Relaxed structures: P63/mmc TaS2(0001) on I4/mcm Ta2Ni(110)

7 cells of TaS2(0001) on 3 of Ta2Ni(110), with [1-540] along [1-13]; the film is strained by −0.8% and −4.8% in the plane and +2.4% along its normal. The learned potential PET-MAD placed the film on the substrate, for up to three pairs of terminations. DFT then relaxed up to 6 Å on each side of the interface, with the rest of the substrate held and the rest of the film rigid, and the same atoms of each slab alone.

The interface (18 Ni, 28 S and 50 Ta atoms), relaxed in r2SCAN+rVV10:
96
Lattice="7.247 4.3605 0 -7.247 4.3605 0 0 0 35.84" pbc="T T F"
Ta -2.418 2.184 6.641
Ta 2.413 2.184 6.641
Ta -0.003 6.545 6.641
Ni -6.042 4.362 7.097
Ni -3.626 4.363 7.096
Ni -1.211 4.362 7.097
Ni 1.205 4.363 7.096
Ni 3.621 4.362 7.097
Ni 6.037 4.363 7.096
Ta -0.002 2.182 7.975
Ta -2.418 6.543 7.975
Ta 2.414 6.543 7.975
Ta -2.42 3.567 9.308
Ta 2.411 3.567 9.308
Ta -4.833 5.156 9.306
Ta -0.002 5.156 9.306
Ta 4.829 5.156 9.306
Ta -0.005 7.928 9.308
Ta 0 2.181 10.684
Ta -2.415 6.542 10.684
Ta 2.416 6.542 10.684
Ni -6.039 4.361 11.454
Ni -3.623 4.36 11.454
Ni -1.208 4.361 11.454
Ni 1.208 4.361 11.454
Ni 3.624 4.361 11.454
Ni 6.039 4.36 11.454
Ta -2.416 2.18 12.248
Ta 2.416 2.18 12.248
Ta 0 6.541 12.248
Ta -0.001 0.777 13.639
Ta -0.016 3.563 13.615
Ta 4.848 3.561 13.615
Ta -2.411 5.133 13.642
Ta 2.416 5.16 13.602
Ta -4.828 3.577 13.655
Ta -2.394 2.196 15.027
Ta 2.42 2.157 14.996
Ta -0.016 6.537 15.041
Ni 1.189 4.37 15.708
Ni 3.642 4.372 15.709
Ni 6.044 4.336 15.813
Ni -6.054 4.353 15.833
Ni -3.611 4.359 15.84
Ni -1.209 4.37 15.84
Ta -0.036 2.181 16.7
Ta -2.396 6.503 16.744
Ta 2.431 6.562 16.673
Ta 2.406 3.524 17.677
Ta 0.153 5.146 17.946
Ta 4.758 5.065 17.874
Ta -4.876 5.238 17.895
Ta -2.422 3.541 17.98
Ta -0.015 7.911 18.047
S 0.366 1.095 19.777
S 1.334 6.684 19.835
S -1.783 7.377 19.822
S -2.78 1.854 19.982
S 2.382 3.626 20.023
S -0.826 4.192 19.968
S -3.734 4.749 19.973
Ta 2.061 1.699 21.52
Ta 4.165 4.275 21.54
Ta 0.966 4.881 21.546
Ta -0.019 7.984 21.491
Ta -1.001 2.33 21.574
Ta -4.216 2.972 21.599
Ta -2.092 5.551 21.587
S 0.352 1.08 23.112
S -2.771 1.746 23.144
S 2.389 3.599 23.075
S -0.732 4.221 23.133
S -3.822 4.846 23.143
S 1.305 6.71 23.132
S -1.741 7.385 23.122
S 3.735 2.341 26.105
S 0.629 2.964 26.105
S -2.477 3.587 26.105
S -5.582 4.21 26.105
S 5.806 4.832 26.105
S 2.7 5.455 26.105
S -0.406 6.078 26.105
Ta 1.999 1.703 27.682
Ta -1.107 2.326 27.682
Ta -4.213 2.949 27.682
Ta 4.07 4.195 27.682
Ta 0.964 4.818 27.682
Ta -2.142 5.441 27.682
Ta -0.072 7.933 27.682
S 3.737 2.341 29.27
S 0.631 2.964 29.27
S -2.475 3.587 29.27
S -5.581 4.21 29.27
S 5.807 4.833 29.27
S 2.701 5.456 29.27
S -0.405 6.079 29.27

The strained slab of P63/mmc TaS2(0001) alone (28 S and 14 Ta atoms), relaxed in r2SCAN+rVV10:
42
Lattice="7.247 4.3605 0 -7.247 4.3605 0 0 0 22.4" pbc="T T F"
S 0.31 1.074 6.549
S -2.796 1.696 6.549
S 2.381 3.565 6.549
S -0.725 4.188 6.549
S -3.831 4.811 6.549
S 1.345 6.68 6.549
S -1.761 7.303 6.549
Ta 2.058 1.696 8.137
Ta -1.047 2.319 8.137
Ta -4.152 2.942 8.137
Ta 4.129 4.188 8.137
Ta 1.024 4.81 8.137
Ta -2.082 5.433 8.137
Ta -0.012 7.925 8.137
S 0.316 1.074 9.716
S -2.79 1.697 9.717
S 2.387 3.566 9.716
S -0.719 4.189 9.717
S -3.825 4.812 9.716
S 1.351 6.681 9.716
S -1.754 7.304 9.716
S 3.743 2.325 12.694
S 0.637 2.948 12.694
S -2.469 3.571 12.694
S -5.575 4.194 12.694
S 5.814 4.817 12.694
S 2.708 5.439 12.694
S -0.398 6.062 12.694
Ta 2.007 1.687 14.271
Ta -1.099 2.31 14.271
Ta -4.205 2.933 14.271
Ta 4.077 4.179 14.271
Ta 0.971 4.802 14.271
Ta -2.134 5.425 14.271
Ta -0.064 7.917 14.271
S 3.744 2.326 15.86
S 0.638 2.949 15.86
S -2.467 3.571 15.86
S -5.573 4.194 15.86
S 5.815 4.817 15.86
S 2.709 5.44 15.86
S -0.397 6.063 15.86

The interface (18 Ni, 28 S and 50 Ta atoms), relaxed in r2SCAN+rVV10:
96
Lattice="7.247 4.3605 0 -7.247 4.3605 0 0 0 35.84" pbc="T T F"
Ta -2.415 3.518 6.715
Ta 2.416 3.518 6.715
Ta -4.829 5.21 6.714
Ta 0.002 5.21 6.714
Ta 4.833 5.21 6.714
Ta 0 7.878 6.715
Ta 0 2.183 7.729
Ta -2.415 6.543 7.729
Ta 2.416 6.543 7.729
Ni -6.038 4.361 8.757
Ni -3.623 4.36 8.757
Ni -1.207 4.361 8.757
Ni 1.208 4.36 8.757
Ni 3.625 4.361 8.757
Ni 6.04 4.36 8.757
Ta -2.418 2.181 9.476
Ta 2.414 2.181 9.476
Ta -0.002 6.541 9.476
Ta 0.001 0.805 10.908
Ta -4.832 3.561 10.91
Ta -0.001 3.56 10.91
Ta 4.831 3.561 10.91
Ta -2.415 5.166 10.908
Ta 2.416 5.166 10.908
Ta -2.416 2.18 12.257
Ta 2.416 2.18 12.257
Ta 0 6.541 12.257
Ni -6.039 4.361 13.051
Ni -3.623 4.36 13.051
Ni -1.208 4.361 13.051
Ni 1.208 4.361 13.051
Ni 3.624 4.361 13.051
Ni 6.039 4.36 13.051
Ta -0.004 2.183 13.835
Ta -2.421 6.544 13.828
Ta 2.424 6.535 13.819
Ta -0.018 5.135 15.23
Ta 0.027 7.939 15.231
Ta -2.426 3.572 15.253
Ta 2.416 3.576 15.269
Ta 4.844 5.147 15.258
Ta -4.824 5.16 15.27
Ta 0.005 2.198 16.52
Ta 2.45 6.464 16.521
Ta -2.426 6.605 16.529
Ni -5.986 4.364 17.442
Ni -3.617 4.361 17.392
Ni 1.194 4.313 17.498
Ni 3.642 4.346 17.468
Ni -1.246 4.365 17.46
Ni 6.073 4.429 17.485
Ta 0.021 6.546 17.815
Ta -2.432 2.193 18.107
Ta 2.424 2.168 18.13
S -1.048 0.917 19.782
S 4.163 2.857 19.821
S 1.017 3.565 19.764
S -2.07 4.12 19.752
S -5.296 4.64 19.757
S 3.058 5.965 19.828
S -0.044 6.578 20.143
Ta 0.663 1.647 21.392
Ta -2.422 2.233 21.413
Ta 2.761 4.102 21.438
Ta -3.509 5.34 21.383
Ta -0.375 4.645 21.531
Ta 1.769 7.243 21.547
Ta 5.787 3.522 21.564
S -1.042 1.027 23.032
S 4.077 2.802 23.049
S 1.036 3.449 23.039
S -2.154 4.085 23.011
S -5.214 4.766 23.015
S 3.115 5.938 23.044
S -0.025 6.58 23.099
S 2.356 2.207 26.009
S -0.75 2.83 26.009
S -3.856 3.453 26.009
S 4.426 4.699 26.009
S 1.32 5.322 26.009
S -1.785 5.944 26.009
S 0.285 8.436 26.009
Ta 0.62 1.569 27.586
Ta -2.486 2.192 27.586
Ta 2.69 4.061 27.586
Ta -0.416 4.684 27.586
Ta -3.522 5.307 27.586
Ta 1.655 7.176 27.586
Ta -1.451 7.799 27.586
S 2.357 2.208 29.174
S -0.749 2.831 29.174
S -3.855 3.453 29.174
S 4.428 4.699 29.174
S 1.322 5.322 29.174
S -1.784 5.945 29.174
S 0.287 8.437 29.174

The interface (18 Ni, 28 S and 50 Ta atoms), relaxed in r2SCAN+rVV10:
96
Lattice="7.247 4.3605 0 -7.247 4.3605 0 0 0 38.4" pbc="T T F"
Ta 0.003 2.179 7.681
Ta -2.413 6.54 7.681
Ta 2.419 6.54 7.681
Ta -2.413 3.586 8.813
Ta 2.418 3.587 8.813
Ta -4.828 5.128 8.812
Ta 0.004 5.128 8.812
Ta 4.835 5.128 8.812
Ta 0.002 7.947 8.813
Ta -0.001 2.18 10.227
Ta -2.417 6.54 10.227
Ta 2.414 6.54 10.227
Ni -6.036 4.361 10.973
Ni -3.621 4.358 10.972
Ni -1.205 4.361 10.973
Ni 1.21 4.358 10.972
Ni 3.627 4.361 10.973
Ni 6.041 4.358 10.972
Ta -2.415 2.181 11.807
Ta 2.416 2.181 11.807
Ta 0.001 6.541 11.807
Ta 0 0.794 13.157
Ta -4.831 3.567 13.157
Ta 0 3.567 13.157
Ta 4.831 3.567 13.157
Ta -2.416 5.154 13.157
Ta 2.416 5.154 13.157
Ta -2.416 2.18 14.543
Ta 2.416 2.18 14.543
Ta 0 6.541 14.543
Ni -6.048 4.363 15.324
Ni -3.62 4.358 15.341
Ni 1.203 4.37 15.349
Ni 3.624 4.353 15.34
Ni 6.034 4.361 15.339
Ni -1.209 4.368 15.352
Ta -0.011 2.213 16.124
Ta -2.413 6.527 16.143
Ta 2.419 6.531 16.119
Ta -4.861 5.175 17.445
Ta 2.421 3.585 17.517
Ta 4.822 5.172 17.491
Ta -0.006 7.888 17.456
Ta -2.428 3.617 17.574
Ta 0 5.11 17.598
Ta 2.427 6.501 18.844
Ta -0.092 2.252 18.859
Ta -2.311 6.519 18.883
Ni -6.077 4.413 19.485
Ni -3.698 4.372 19.608
Ni 6.011 4.423 19.561
Ni 3.614 4.205 19.679
Ni 1.239 4.331 19.76
Ni -1.25 4.423 19.987
S 3.328 2.566 21.326
S 0.129 3.126 21.325
S 2.213 5.771 21.287
S -0.92 6.319 21.334
S -2.992 3.754 21.509
S 5.367 5.066 21.504
S -6.062 4.441 21.581
Ta 1.888 3.836 22.946
Ta 4.968 3.188 23.046
Ta -1.205 4.458 23.012
Ta 0.805 6.885 23.021
Ta -0.188 1.341 23.124
Ta -4.294 5.098 23.077
Ta 3.97 6.271 23.057
S 3.225 2.604 24.592
S 0.186 3.237 24.574
S -2.938 3.788 24.608
S -6.04 4.393 24.623
S 2.203 5.651 24.561
S -0.904 6.282 24.601
S 5.326 5.04 24.657
S 1.494 1.923 27.561
S -1.612 2.546 27.561
S -4.718 3.169 27.561
S 3.565 4.415 27.561
S 0.459 5.038 27.561
S -2.647 5.661 27.561
S -0.576 8.152 27.561
Ta -0.242 1.286 29.137
Ta 4.934 3.154 29.137
Ta 1.828 3.777 29.137
Ta -1.277 4.4 29.137
Ta -4.383 5.023 29.137
Ta 3.899 6.269 29.137
Ta 0.793 6.892 29.137
S 1.496 1.924 30.726
S -1.61 2.547 30.726
S -4.716 3.17 30.726
S 3.566 4.415 30.726
S 0.46 5.038 30.726
S -2.646 5.661 30.726
S -0.575 8.153 30.726
